Relaxed structures: amorphous SiO2/HfO2 with an oxide layer of 50% Ba and 50% Ge

Each slab has the added oxide between SiO2 below and HfO2 above. Learned potentials melted, quenched and relaxed it. DFT then relaxed only its middle, for up to 12 steps.

A slab (Ba4Ge4Hf24O108Si24), relaxed in r2SCAN:
164
Lattice="10.5 0 0 0 10.5 0 0 0 29" pbc="T T F"
O 6.974 1.133 5.032
O 4.211 0.313 5.213
O 9.504 0.503 5.222
O 8.792 3.213 5.222
O 1.548 0.157 5.256
Si 8.408 1.641 5.621
O 10.424 8.464 5.75
Si 5.689 0.572 5.883
Si 2.854 0.858 5.928
O 9.564 5.928 5.87
Si 0.152 10.073 5.916
O 3.076 2.492 6.003
O 7.142 5.053 6.149
Si 8.686 4.574 6.167
O 6.045 9.573 6.377
Si 9.586 7.378 6.647
O 8.088 7.968 6.746
O 4.683 4.481 6.766
O 5.433 1.809 6.919
Si 4.251 2.934 7.065
Si 5.97 5.375 7.212
O 8.391 1.663 7.255
O 5.741 6.997 7.291
Si 6.633 8.383 7.29
O 2.651 0.529 7.539
O 0.504 2.255 7.594
O 0.215 10.229 7.551
O 9.149 4.119 7.661
Si 9.465 2.589 8.057
Si 1.196 0.878 8.172
O 10.138 7.206 8.181
O 3.826 2.789 8.605
O 6.43 4.784 8.648
O 6.766 9.087 8.732
O 4.47 0.355 9.569
Si 3.393 1.547 9.598
O 1.767 1.138 9.669
O 9.439 2.428 9.652
Si 10.363 7.518 9.78
O 1.232 8.351 9.987
Si 7.623 9.289 10.066
O 8.114 0.315 10.213
Si 6.139 4.74 10.244
O 8.909 8.281 10.244
O 4.092 8.441 10.236
O 5.751 3.259 10.745
O 10.385 6.192 10.738
Si 9.007 1.489 10.886
O 7.618 4.958 10.903
Si 4.831 9.816 10.887
O 5.216 5.848 11.004
O 3.524 2.172 11.123
O 6.461 8.991 11.178
Ge 2.568 8.51 11.256
O 5.716 0.665 11.664
Si 5.055 2.112 11.656
O 8.038 2.472 11.85
O 10.006 0.922 11.945
O 2.847 6.845 11.948
O 3.562 9.918 11.992
O 1.316 4.189 12.108
Si 0.321 5.386 12.136
Si 8.04 4.04 12.178
Si 4.275 6.258 12.312
O 1.309 9.016 12.503
O 9.357 4.734 12.708
Ba 7.714 7.141 12.653
Ba 1.624 1.752 12.944
O 4.226 4.899 13.231
O 5.065 2.467 13.251
O 0.43 6.575 13.271
O 5.105 7.27 13.325
O 6.913 4.337 13.373
Si 0.443 8.181 13.536
Ba 7.786 0.358 13.583
O 9.4 8.657 13.643
Si 5.354 3.942 13.831
O 6.671 8.815 14.854
Ge 5.198 7.923 15.018
O 1.052 8.393 15.075
O 10.031 0.38 15.276
O 0.277 3.277 15.445
O 5.494 3.824 15.418
O 3.811 8.924 15.453
O 8.296 2.339 15.738
O 8.847 5.296 15.747
Ge 2.191 9.378 15.959
Ge 9.97 1.839 16.121
O 2.252 0.613 16.164
Hf 7.269 3.931 16.229
Si 10.326 4.682 16.154
O 5.401 6.612 16.164
Ba 8.999 8.717 16.211
O 1.114 5.616 16.276
O 1.484 9.199 17.64
O 9.835 4.316 17.73
O 0.108 1.788 17.816
O 6.656 2.609 17.752
O 3.579 5.042 17.934
O 7.029 5.011 17.936
O 3.454 2.309 18.037
Hf 1.864 6.191 18.032
O 3.484 7.485 17.965
O 10.392 7.122 18.086
O 7.223 7.454 18.096
Hf 5.254 1.241 18.233
Hf 5.213 6.321 18.165
Hf 1.962 0.814 18.252
O 6.394 10.192 18.419
Hf 8.731 6.073 18.533
O 3.797 10.353 18.571
O 9.014 9.67 18.91
O 1.51 4.667 19.34
Hf 10.34 3.218 19.468
Hf 3.366 3.712 19.463
Hf 0.102 8.695 19.5
Hf 3.31 8.717 19.542
Hf 7.256 8.85 19.504
Hf 6.979 3.576 19.582
O 5.249 4.731 19.721
O 1.671 2.203 19.936
O 8.718 4.702 19.938
O 1.768 7.346 19.943
O 5.222 7.702 19.868
O 1.601 10.024 19.895
O 5.337 2.094 19.996
O 8.663 2.197 19.99
O 8.818 7.412 20.09
O 3.473 3.339 21.645
O 6.985 3.337 21.647
O 10.481 3.339 21.648
O 3.477 8.586 21.64
O 6.985 8.587 21.642
O 10.48 8.587 21.641
O 3.475 0.81 21.839
O 6.981 0.809 21.837
O 10.478 0.811 21.842
O 3.479 6.059 21.84
O 6.977 6.057 21.836
O 10.477 6.058 21.84
Hf 1.727 1.926 22.131
Hf 5.228 1.923 22.124
Hf 8.73 1.927 22.129
Hf 1.727 7.173 22.122
Hf 5.229 7.174 22.125
Hf 8.728 7.175 22.122
Hf 3.477 4.587 23.231
Hf 6.978 4.59 23.23
Hf 10.477 4.588 23.233
Hf 3.477 9.835 23.226
Hf 6.98 9.838 23.227
Hf 10.478 9.835 23.228
O 5.229 0.483 23.649
O 1.73 3.291 23.607
O 5.225 3.292 23.595
O 8.733 3.293 23.606
O 1.73 8.538 23.596
O 5.229 8.542 23.595
O 8.731 8.541 23.598
O 1.727 0.481 23.657
O 8.727 0.485 23.656
O 1.726 5.735 23.654
O 5.229 5.735 23.657
O 8.724 5.736 23.654

A slab (Ba4Ge4Hf24O108Si24), relaxed in r2SCAN:
164
Lattice="10.5 0 0 0 10.5 0 0 0 29" pbc="T T F"
O 3.003 5.303 5.016
O 2.218 7.992 5.05
O 0.328 6.162 5.249
O 0.389 10.054 5.286
O 3.007 0.001 5.579
O 3.948 2.685 5.57
Si 1.937 6.441 5.554
O 8.006 0.011 5.707
O 5.602 4.932 5.796
O 9.13 8.247 5.775
Si 1.809 9.397 5.811
Si 4.059 4.326 5.862
O 8.254 5.712 6.014
Si 9.542 6.713 6.127
Si 9.46 9.825 6.07
Si 3.913 1.186 6.288
O 5.473 0.71 6.444
Si 6.841 5.403 6.793
Si 6.946 0.243 6.95
O 2.064 6.485 7.179
O 3.537 4.511 7.343
O 1.465 8.93 7.374
O 6.519 6.773 7.617
O 9.767 10.467 7.56
O 3.166 1.264 7.734
O 10.076 6.903 7.654
O 7.048 4.171 7.849
O 6.835 9.361 7.821
O 7.665 1.368 7.902
Si 1.074 7.456 8.015
Si 9.141 1.09 8.576
Si 6.793 7.977 8.676
O 10.055 2.446 8.812
Si 3.433 4.157 8.892
O 3.668 9.485 9.134
Si 3.136 0.519 9.19
O 4.858 3.486 9.184
O 2.122 3.244 9.33
Si 6.395 3.956 9.355
O 0.228 4.959 9.642
O 1.161 7.426 9.615
O 8.107 7.791 9.599
Si 0.526 3.379 9.687
O 3.342 5.544 9.692
O 5.59 7.945 9.722
O 9.178 0.618 10.133
O 4.259 1.307 10.054
O 1.812 0.373 10.195
O 7.127 2.711 10.16
O 6.438 5.179 10.381
Si 4.398 8.735 10.387
Si 0.572 6.249 10.573
O 0.031 2.876 11.171
Si 3.353 6.096 11.209
Si 8.384 7.648 11.225
O 3.488 7.69 11.174
Si 9.682 1.467 11.422
O 9.752 6.67 11.355
O 4.878 9.807 11.526
Si 4.518 0.882 11.573
O 1.763 5.83 11.67
Si 1.754 0.136 11.849
Si 7.029 2.547 11.761
O 7.179 6.835 11.972
O 8.65 9.008 11.964
O 4.547 5.452 12.071
Si 6.247 5.48 12.112
O 0.281 0.721 12.336
O 3.076 1.107 12.329
O 5.714 1.706 12.274
O 8.372 1.816 12.316
O 6.931 3.957 12.524
O 1.854 9.383 12.796
Ba 0.154 4.622 13.86
O 6.206 5.724 13.894
Ba 9.835 9.097 14.039
O 9.111 6.678 14.181
Ge 7.487 6.575 14.707
O 2.34 3.043 14.838
Ba 2.801 0.481 14.887
O 6.986 8.226 15.226
O 9.389 2.879 15.28
Ba 6.571 3.297 15.388
O 0.598 0.417 16.131
O 7.67 5.514 16.142
Ge 9.685 1.483 16.192
Ge 2.547 4.108 16.152
O 1.303 5.385 16.192
O 4.804 10.131 16.193
O 8.195 0.548 16.292
Ge 5.687 8.596 16.338
O 4.263 4.451 16.484
O 4.572 7.332 16.664
O 1.986 3.636 17.793
O 2.675 9.311 17.947
O 6.467 9.265 17.869
O 2.85 1.303 18.02
O 9.838 1.621 18.016
Hf 4.649 5.718 18.033
O 9.85 6.825 17.989
O 6.144 1.35 18.128
Hf 8.118 5.652 18.074
O 9.743 9.575 18.143
Hf 4.44 0.085 18.244
O 6.409 6.721 18.2
Hf 1.071 0.045 18.297
Hf 7.999 0.205 18.328
Hf 0.907 5.416 18.326
O 2.75 6.368 18.32
O 6.83 4.112 18.403
O 9.581 4.299 18.463
O 4.391 3.952 19.329
Hf 2.755 2.783 19.516
Hf 6.08 2.728 19.578
Hf 2.768 7.986 19.563
Hf 9.783 8.117 19.597
Hf 9.985 2.795 19.67
Hf 6.32 8.072 19.662
O 4.559 9.21 19.698
O 1.06 9.201 19.848
O 7.971 9.308 19.89
O 1.025 1.396 19.97
O 8.048 1.711 19.954
O 1.113 4.002 19.979
O 0.952 6.715 20.04
O 4.592 6.719 20.037
O 8.11 6.68 20.036
O 4.444 1.445 20.061
O 2.776 2.608 21.724
O 6.273 2.609 21.72
O 9.774 2.611 21.721
O 2.776 7.856 21.707
O 6.279 7.86 21.706
O 9.783 7.857 21.704
O 2.777 0.081 21.911
O 6.276 0.083 21.915
O 9.779 0.083 21.909
O 2.779 5.327 21.907
O 6.278 5.33 21.899
O 9.778 5.329 21.904
Hf 1.028 1.197 22.203
Hf 4.527 1.198 22.207
Hf 8.028 1.198 22.204
Hf 1.029 6.444 22.187
Hf 4.528 6.446 22.186
Hf 8.028 6.447 22.185
Hf 2.778 3.862 23.305
Hf 6.277 3.865 23.3
Hf 9.776 3.863 23.303
Hf 2.777 9.105 23.295
Hf 6.278 9.107 23.296
Hf 9.78 9.106 23.292
O 1.023 2.564 23.677
O 4.529 2.567 23.68
O 8.025 2.569 23.676
O 1.028 5.006 23.721
O 4.529 5.011 23.721
O 8.025 5.012 23.719
O 1.027 7.808 23.663
O 4.531 7.813 23.658
O 8.03 7.814 23.658
O 1.028 10.25 23.724
O 4.524 10.254 23.73
O 8.031 10.255 23.725

A slab (Ba4Ge4Hf24O108Si24), relaxed in r2SCAN:
164
Lattice="10.5 0 0 0 10.5 0 0 0 29" pbc="T T F"
O 2.867 2.865 5.24
O 5.545 3.432 5.206
O 0.218 3.483 5.201
O 0.972 0.906 5.338
O 7.656 1.917 5.275
O 0.403 8.743 5.395
O 8.999 10.304 5.394
O 10.279 6.094 5.512
O 8.203 4.44 5.611
Si 1.363 2.436 5.728
Si 7.058 3.302 5.823
O 2.228 7.192 5.924
Si 0.024 10.211 5.916
Si 9.795 4.607 5.962
Si 7.805 0.562 6.14
Si 4.264 2.882 6.086
Si 0.621 7.326 6.135
O 6.435 10.212 6.136
O 4.045 9.175 6.385
O 4.459 1.349 6.614
Si 3.308 7.849 6.933
Si 5.028 10.358 6.918
O 4.31 6.599 7.223
O 1.403 2.57 7.35
O 4.238 3.925 7.343
O 6.815 3.069 7.394
O 10.083 4.404 7.573
O 0.079 10.281 7.554
O 8.265 0.832 7.685
O 0.199 7.421 7.72
O 2.075 5.135 7.755
Si 3.682 5.298 7.977
Si 1.043 3.939 8.15
O 2.537 8.238 8.322
O 5.268 10.115 8.497
Si 9.358 0.05 8.606
Si 6.851 3.661 8.968
Si 1.135 7.893 8.963
O 8.732 9.116 9.043
O 6.131 5.171 9.123
O 5.187 7.625 9.509
O 8.319 4.228 9.551
O 3.736 5.464 9.588
O 1.134 3.657 9.721
O 0.848 9.216 9.842
O 9.913 0.827 9.916
O 6.213 2.591 9.915
Si 5.193 9.206 9.879
Si 5.162 6.101 10.024
O 1.279 6.768 10.113
O 7.959 6.896 10.26
O 1.925 1.231 10.442
Si 8.038 8.513 10.373
Si 0.75 0.132 10.56
O 6.675 9.341 10.598
Si 8.399 5.363 10.703
Si 1.629 2.743 10.928
O 4.141 9.602 11.006
O 9.903 5.489 11.289
Si 0.701 6.343 11.541
O 5.218 6.136 11.665
O 8.913 8.889 11.673
Ba 5.248 1.54 11.827
O 2.926 3.276 11.808
O 7.624 4.906 12.033
O 0.639 10.283 12.137
O 0.631 3.005 12.215
O 1.752 5.512 12.466
O 0.519 7.655 12.503
Si 10.18 9.055 12.625
Ge 6.087 5.054 12.829
Si 1.854 3.921 12.944
Ba 3.487 7.944 13.008
O 5.379 3.583 13.169
O 9.753 9.523 14.071
O 6.328 6.127 14.251
O 1.799 3.819 14.499
O 6.87 9.211 14.579
O 1.569 8.256 15.04
O 5.422 1.151 15.315
Ge 8.478 9.295 15.265
Ba 0.367 1.722 15.369
Ba 0.251 6.076 15.47
O 3.981 8.743 15.46
Ge 6.679 5.341 15.794
O 2.466 0.325 15.901
O 5.379 4.13 15.864
O 8.166 4.407 15.935
O 8.649 0.357 16.045
O 8.798 7.764 16.017
Si 2.428 9.174 16.013
Hf 5.579 9.777 15.995
Ge 5.555 2.504 16.366
O 6.672 6.261 17.298
O 6.905 2.246 17.506
O 6.965 9.346 17.514
O 1.341 5.277 17.564
O 1.985 9.197 17.621
O 4.307 2.39 17.666
O 4.557 9.956 17.739
O 1.744 2.343 17.764
O 9.497 2.333 17.763
O 4.088 5.633 17.852
O 9.3 5.835 17.931
Hf 8.322 4.025 18.022
Hf 8.322 0.538 18.125
Hf 2.865 0.616 18.076
Hf 8.296 7.632 18.07
O 9.527 9.351 18.094
Hf 2.841 4.138 18.214
O 6.702 4.169 19.193
Hf 5.393 5.964 19.227
Hf 0.386 5.788 19.344
Hf 0.359 2.316 19.391
Hf 5.589 2.335 19.427
O 6.789 7.607 19.418
Hf 0.572 9.065 19.398
Hf 5.582 9.276 19.373
O 1.443 0.468 19.485
O 6.737 0.599 19.479
O 1.512 7.386 19.526
O 4.139 0.778 19.803
O 9.414 0.799 19.828
O 4.234 4.001 19.829
O 9.474 4.002 19.756
O 1.545 4.056 19.768
O 9.497 7.55 19.81
O 4.339 7.692 19.816
O 0.129 2.355 21.469
O 5.378 2.354 21.467
O 0.131 5.856 21.47
O 5.381 5.857 21.469
O 0.13 9.355 21.469
O 5.38 9.355 21.47
O 2.852 2.353 21.663
O 8.102 2.353 21.663
O 2.851 5.851 21.664
O 8.103 5.852 21.665
O 2.852 9.351 21.665
O 8.102 9.352 21.665
Hf 3.965 0.602 21.952
Hf 9.216 0.602 21.951
Hf 3.966 4.102 21.952
Hf 9.217 4.102 21.953
Hf 3.967 7.602 21.954
Hf 9.216 7.603 21.953
Hf 1.38 2.351 23.053
Hf 6.629 2.351 23.053
Hf 1.38 5.851 23.055
Hf 6.63 5.851 23.054
Hf 1.38 9.349 23.054
Hf 6.63 9.35 23.053
O 0.084 0.604 23.426
O 5.333 0.606 23.425
O 0.084 4.104 23.427
O 5.334 4.105 23.424
O 0.083 7.606 23.429
O 5.333 7.605 23.428
O 2.525 0.6 23.475
O 7.775 0.6 23.475
O 2.526 4.101 23.478
O 7.776 4.101 23.477
O 2.525 7.598 23.477
O 7.775 7.6 23.476

A slab (Ba4Ge4Hf24O108Si24), relaxed in r2SCAN:
164
Lattice="10.5 0 0 0 10.5 0 0 0 29" pbc="T T F"
O 1.528 5.65 5.041
O 10.086 7.745 5.141
O 2.357 2.89 5.242
O 7.409 8.107 5.229
O 4.692 8.739 5.182
O 2.846 0.21 5.29
O 0.362 1.265 5.316
O 3.949 4.829 5.666
Si 0.961 7.053 5.723
O 2.122 8.178 5.661
O 8.904 10.155 5.71
Si 1.901 1.433 5.804
Si 2.369 4.428 5.796
O 8.444 2.309 5.942
Si 8.849 8.543 5.862
Si 3.306 9.261 5.888
O 6.804 4.389 5.955
Si 5.981 8.136 5.992
Si 9.491 1.085 6.162
Si 5.364 5.053 6.436
O 5.612 6.641 6.476
Si 8.04 3.655 6.765
O 9.398 4.539 7.017
O 0.579 6.617 7.24
O 1.598 4.3 7.252
O 6.166 9.104 7.3
O 1.927 1.31 7.437
O 8.875 8.168 7.436
O 3.611 9.394 7.488
O 9.86 1.13 7.749
Si 0.256 5.11 7.755
O 5.057 4.369 7.867
O 7.438 3.297 8.242
Si 4.966 9.235 8.379
Si 0.757 1.27 8.554
Si 6.097 3.821 8.959
Si 9.155 8.216 9.053
O 0.435 2.786 9.177
O 4.715 7.802 9.189
O 0.451 5.406 9.359
O 0.238 8.005 9.365
O 5.332 10.239 9.596
O 0.843 0.258 9.774
O 5.417 2.648 9.816
O 6.541 5.127 9.772
O 8.405 6.924 9.761
O 8.784 9.607 9.825
Si 0.848 6.763 10.187
O 2.454 6.948 10.412
Si 10.115 3.2 10.522
O 8.922 4.304 10.471
Si 7.911 5.568 10.509
Si 3.984 7.456 10.587
Ge 9.913 0.045 10.883
O 9.391 1.804 11.062
Si 5.303 9.93 11.209
O 3.043 2.524 11.354
Ge 4.767 2.505 11.417
O 4.693 6.282 11.451
O 4.027 8.884 11.456
O 0.742 3.735 11.56
O 0.184 6.727 11.682
O 6.556 9.119 11.841
O 0.299 9.368 11.875
O 5.123 0.856 11.971
O 7.34 5.767 12.026
Si 1.739 2.71 12.334
O 5.446 3.835 12.313
Si 5.773 5.471 12.438
O 8.594 0.062 12.569
O 0.939 1.33 12.58
Si 10.408 8.013 12.697
Si 7.686 9.28 13.02
O 8.799 8.068 13.093
O 2.22 3.31 13.745
Ba 2.825 5.963 13.679
Hf 9.469 1.57 13.754
O 5.497 5.889 13.928
O 0.946 7.973 13.907
O 9.87 3.425 14.014
Ba 2.365 10.237 13.988
O 6.966 9.49 14.462
O 4.587 1.214 15.016
O 7.853 1.55 15.005
O 0.308 1.109 15.122
Ba 7.781 4.882 15.337
Hf 0.874 3.193 15.428
O 1.317 5.167 15.402
Hf 6.456 0.459 15.8
Si 4.348 2.289 16.229
O 9.546 6.716 16.218
O 5.465 3.489 16.31
O 2.807 2.846 16.47
Ba 9.542 9.282 16.477
Ge 0.664 6.281 16.559
O 9.872 3.513 16.702
O 1.802 7.664 16.668
O 5.065 1.366 17.442
O 7.303 10.239 17.421
O 3.735 9.454 17.936
O 0.91 5.267 18.021
O 7.531 4.769 18.06
O 4.052 4.88 18.185
Ge 2.237 8.639 18.162
O 0.773 9.581 18.206
O 9.433 1.217 18.36
Hf 5.753 3.532 18.433
O 2.288 1.375 18.54
Hf 9.239 3.239 18.539
Hf 2.459 3.413 18.676
O 7.325 2.379 19.096
O 5.891 7.156 19.279
O 9.311 7.179 19.282
Hf 7.669 0.397 19.381
Hf 3.998 0.49 19.373
O 4.208 2.614 19.431
O 0.556 2.833 19.356
O 2.33 7.313 19.371
Hf 0.601 0.683 19.538
Hf 7.583 6.137 19.594
Hf 0.463 6.207 19.738
Hf 4.196 6.186 19.659
O 5.84 10.271 20.017
O 9.355 4.748 20.084
O 5.845 4.768 20.126
O 2.335 4.822 20.174
O 2.362 10.041 20.193
O 9.319 10.057 20.172
O 0.59 0.758 21.758
O 4.091 0.757 21.76
O 7.593 0.759 21.759
O 0.593 6.006 21.758
O 4.092 6.007 21.755
O 7.592 6.009 21.757
O 0.596 3.481 21.954
O 4.094 3.48 21.955
O 7.594 3.482 21.953
O 0.598 8.732 21.956
O 4.094 8.73 21.955
O 7.594 8.732 21.954
Hf 2.345 4.595 22.242
Hf 5.844 4.596 22.241
Hf 9.345 4.595 22.24
Hf 2.347 9.845 22.245
Hf 5.844 9.846 22.244
Hf 9.346 9.845 22.242
Hf 0.595 2.009 23.343
Hf 4.095 2.01 23.344
Hf 7.595 2.01 23.343
Hf 0.596 7.259 23.342
Hf 4.094 7.258 23.342
Hf 7.593 7.259 23.342
O 2.342 0.717 23.714
O 5.844 0.717 23.714
O 9.345 0.713 23.715
O 2.346 5.966 23.712
O 5.843 5.966 23.712
O 9.343 5.963 23.712
O 2.345 3.158 23.772
O 5.845 3.157 23.769
O 9.345 3.155 23.765
O 2.345 8.407 23.774
O 5.844 8.407 23.77
O 9.345 8.403 23.765

A slab (Ba4Ge4Hf24O108Si24), relaxed in r2SCAN:
164
Lattice="10.5 0 0 0 10.5 0 0 0 29" pbc="T T F"
O 2.196 9.582 5.056
O 3.457 1.497 5.195
O 4.907 9.695 5.214
O 2.229 6.995 5.341
O 3.56 4.339 5.438
O 10.252 8.343 5.571
Si 3.481 10.419 5.626
Si 1.383 8.343 5.775
O 7.583 8.795 5.826
Si 3.714 2.834 6.125
Si 2.72 5.62 6.105
O 10.402 2.577 6.336
Si 6.082 9.27 6.291
O 9.355 0.16 6.411
O 1.267 4.969 6.425
Si 9.071 9.065 6.482
O 5.261 2.635 6.645
O 6.335 0.138 7.106
Si 0.986 3.529 7.099
Si 9.438 1.567 7.192
O 2.467 2.821 7.222
O 5.471 8.047 7.155
O 7.912 2.169 7.345
O 3.37 10.364 7.266
O 3.667 6.087 7.351
O 1.453 8.596 7.381
Si 6.341 1.71 7.461
O 9.073 8.654 8.07
Si 4.519 7.212 8.163
Si 2.511 9.425 8.284
O 0.241 3.894 8.473
O 10.253 1.353 8.586
O 9.43 6.233 8.811
O 3.45 8.221 8.874
O 6.12 2.232 9.027
O 8.239 3.878 9.16
Si 8.707 7.575 9.226
Si 9.622 4.687 9.298
O 1.822 10.345 9.382
O 4.902 6.413 9.505
O 7.197 7.056 9.476
Si 0.618 0.837 9.883
Si 7.022 3.217 9.991
Si 6.214 6.174 10.409
O 6.323 4.579 10.593
O 2.208 5.221 10.613
O 9.093 8.197 10.63
O 1.203 2.035 10.812
O 10.003 4.674 10.85
O 10.26 10.442 10.881
O 7.544 2.326 11.232
Si 0.928 5.126 11.493
Ba 3.121 7.417 11.523
Si 9.263 9.446 11.626
O 6.009 6.891 11.862
O 7.906 10.257 11.891
O 0.69 6.671 12.046
O 5.603 0.883 12.252
Si 7.193 1.163 12.303
O 3.352 9.776 12.333
Ge 1.167 2.365 12.542
O 1.044 4.102 12.804
O 9.818 8.758 12.97
Si 4.63 10.324 13.037
O 10.371 1.523 13.342
O 2.595 1.911 13.384
Si 10.415 7.272 13.357
Si 5.89 7.469 13.399
O 5.678 9.071 13.408
O 9.301 6.084 13.58
O 7.663 1.588 13.806
O 4.561 6.764 14.023
O 4.609 3.257 14.238
O 7.174 7.235 14.323
O 4.374 0.528 14.527
O 0.922 7.436 14.546
O 7.402 4.598 14.621
Ge 9.23 1.509 14.712
Si 3.614 2.009 14.662
Si 8.197 6.031 14.784
Ge 5.945 3.814 15.258
O 9.271 10.494 15.516
Ba 0.89 4.832 15.574
Ba 1.381 9.745 15.608
Ge 4.433 6.594 15.833
Ba 6.761 9.991 15.876
O 2.806 2.078 16.05
O 9.565 2.679 15.952
O 9.042 6.397 16.094
O 6.17 2.368 16.179
O 5.268 5.102 16.212
O 2.768 6.619 16.246
O 5.523 7.771 16.512
O 0.815 0.822 17.802
O 3.299 9 17.763
O 0.653 5.984 17.901
O 0.526 8.515 17.893
O 0.789 3.364 17.966
O 7.787 8.495 17.966
Hf 9.647 2.159 18.053
O 7.803 3.166 18.126
O 4.12 3.492 18.09
O 7.604 5.944 18.078
Hf 9.392 7.068 18.114
Hf 5.881 2.28 18.177
Hf 2.305 7.228 18.243
Hf 2.524 2.041 18.275
O 6.888 0.56 18.365
O 4.326 0.953 18.375
O 4.215 6.435 18.37
Hf 6.09 7.178 18.419
O 9.375 0.537 19.355
Hf 3.882 9.805 19.447
Hf 0.616 9.895 19.407
Hf 7.796 9.764 19.528
Hf 0.687 4.648 19.571
Hf 7.723 4.574 19.581
Hf 4.15 4.78 19.62
O 9.439 5.776 19.728
O 2.302 0.548 19.767
O 2.346 5.798 19.797
O 5.833 8.722 19.83
O 9.546 3.216 19.948
O 5.987 5.745 19.933
O 2.398 3.245 20
O 5.942 3.204 20.011
O 2.307 8.47 20.003
O 9.444 8.491 19.962
O 0.652 9.645 21.645
O 4.149 9.644 21.644
O 7.651 9.645 21.646
O 0.652 4.397 21.663
O 4.152 4.395 21.664
O 7.654 4.397 21.663
O 0.653 7.118 21.846
O 4.154 7.119 21.847
O 7.653 7.118 21.846
O 0.654 1.874 21.854
O 4.157 1.871 21.853
O 7.656 1.873 21.855
Hf 2.405 2.988 22.149
Hf 5.905 2.987 22.15
Hf 9.404 2.989 22.149
Hf 2.403 8.236 22.129
Hf 5.904 8.236 22.129
Hf 9.404 8.234 22.129
Hf 0.654 0.399 23.232
Hf 4.155 0.397 23.232
Hf 7.655 0.399 23.234
Hf 0.653 5.655 23.242
Hf 4.153 5.656 23.243
Hf 7.653 5.655 23.244
O 2.401 4.363 23.618
O 5.903 4.364 23.618
O 9.402 4.363 23.618
O 2.405 9.61 23.598
O 5.902 9.61 23.596
O 9.406 9.608 23.597
O 2.405 1.549 23.669
O 5.907 1.548 23.671
O 9.405 1.548 23.671
O 2.402 6.805 23.663
O 5.903 6.806 23.665
O 9.403 6.804 23.664

A slab (Ba4Ge4Hf24O108Si24), relaxed in r2SCAN:
164
Lattice="10.5 0 0 0 10.5 0 0 0 30" pbc="T T F"
O 2.8 1.732 5.443
O 3.78 4.45 5.536
O 2.109 9.531 5.676
O 5.702 6.305 5.791
O 2.849 6.98 5.868
Si 3.501 2.99 6.225
Si 4.111 5.93 6.187
O 8.087 7.658 6.262
Si 2.239 0.499 6.374
Si 1.842 8.138 6.517
O 0.204 7.961 6.574
O 4.866 2.257 6.715
O 8.111 5.045 6.664
Si 7.133 6.383 6.663
O 0.777 1.049 6.801
O 9.102 10.183 6.779
Si 9.228 8.556 7.031
O 8.94 2.442 7.088
Si 9.775 1.052 7.388
O 2.535 3.349 7.49
O 3.264 0.193 7.655
Si 8.142 3.76 7.689
O 4.159 5.885 7.811
O 6.579 3.515 7.967
O 2.259 8.384 8.086
Si 5.511 2.351 8.19
O 6.653 6.576 8.206
O 4.837 8.443 8.22
Si 3.508 9.333 8.549
O 8.918 8.432 8.622
Si 5.133 6.892 8.654
O 6.283 1.079 8.835
O 9.939 0.973 9.008
Si 2.794 3.078 9.059
O 8.663 4.085 9.2
O 4.367 2.756 9.259
O 1.918 1.821 9.631
O 2.329 4.397 9.959
O 3.808 9.691 10.093
Si 0.641 0.892 10.159
O 4.897 6.7 10.203
Si 8.592 8.566 10.184
O 1.202 9.809 10.226
Si 6.973 0.872 10.294
O 7.932 10.056 10.436
Si 7.716 3.899 10.526
O 6.149 4.396 10.499
O 7.701 2.271 10.826
O 7.65 7.374 10.78
O 1.808 7.016 10.866
O 9.913 8.238 11.034
Si 5.212 5.514 11.247
Si 1.011 8.449 11.151
O 5.726 0.669 11.261
Si 2.181 5.41 11.3
Si 4.599 9.996 11.473
O 0.143 1.4 11.567
O 8.374 4.877 11.669
O 3.768 5.228 11.883
Si 7.734 6.354 12.041
O 6.173 6.069 12.438
O 5.338 8.857 12.354
O 1.34 4.883 12.534
O 3.644 0.108 12.601
O 1.271 8.822 12.71
Ba 2.357 2.27 12.979
O 8.405 6.916 13.381
Ba 8.755 1.363 13.472
O 5.47 3.428 13.656
O 9.423 9.249 13.866
Si 0.55 9.562 13.965
O 0.683 0.638 14.163
Hf 4.885 9.741 14.159
Si 8.379 8.134 14.479
O 6.098 0.812 14.604
Ba 5.05 5.707 14.863
O 6.947 8.765 14.917
Ge 5.776 2.466 14.996
O 3.481 0.461 15.071
O 4.115 8.229 15.156
O 1.234 8.893 15.29
Ba 0.452 5.869 15.628
O 7.421 2.79 15.683
O 8.899 7.505 15.868
Ge 2.186 10.279 15.98
O 4.622 3.098 16.21
O 2.774 6.48 16.657
Ge 3.809 7.894 16.931
O 6.447 5.031 17.007
O 8.919 10.08 17.021
O 1.45 0.824 17.093
Hf 7.557 8.62 17.131
Ge 7.559 3.702 17.2
O 2.279 3.992 17.216
O 5.595 7.683 17.206
O 3.059 9.429 17.347
O 9.142 4.44 17.379
Si 3.719 3.351 17.559
O 3.823 1.888 18.354
O 7.75 7.107 18.444
O 7.307 2.427 18.499
O 4.309 4.587 18.528
O 6.955 10.092 18.565
Hf 2.352 5.578 18.735
O 0.448 6.537 18.672
Hf 9.053 0.355 18.838
Hf 5.806 6.177 18.759
O 3.78 7.215 18.769
Hf 2.25 0.446 18.974
Hf 5.557 0.902 19.047
O 0.294 1.404 19.013
Hf 9.046 5.645 19.101
O 7.095 4.853 19.614
O 9.709 9.245 19.619
O 4.324 10.034 19.649
O 1.669 4.115 19.832
O 1.954 9.173 19.924
O 9.361 3.941 20.194
Hf 0.404 7.884 20.381
Hf 0.506 2.724 20.488
Hf 7.548 3.126 20.622
O 5.441 6.975 20.628
Hf 3.802 8.249 20.565
O 8.921 1.516 20.732
O 5.932 1.752 20.715
O 2.23 6.766 20.748
O 2.1 1.393 20.757
O 9.342 6.644 20.799
O 0.414 4.883 22.396
O 3.914 4.882 22.392
O 7.414 4.881 22.394
O 0.413 10.133 22.392
O 3.914 10.13 22.393
O 7.413 10.131 22.394
O 0.414 2.159 22.59
O 3.914 2.158 22.589
O 7.415 2.159 22.59
O 0.415 7.41 22.587
O 3.914 7.409 22.591
O 7.415 7.408 22.59
Hf 2.163 1.046 22.875
Hf 5.664 1.046 22.877
Hf 9.163 1.047 22.877
Hf 2.163 6.296 22.878
Hf 5.664 6.296 22.878
Hf 9.165 6.296 22.878
Hf 0.414 3.632 23.978
Hf 3.914 3.632 23.976
Hf 7.414 3.633 23.978
Hf 0.415 8.881 23.976
Hf 3.915 8.882 23.977
Hf 7.416 8.881 23.977
O 2.162 10.176 24.348
O 2.163 2.485 24.401
O 5.664 2.486 24.402
O 9.165 2.487 24.403
O 2.167 4.926 24.35
O 5.66 4.927 24.351
O 9.161 4.928 24.352
O 2.163 7.736 24.402
O 5.665 7.736 24.402
O 9.167 7.735 24.403
O 5.664 10.176 24.351
O 9.163 10.176 24.35
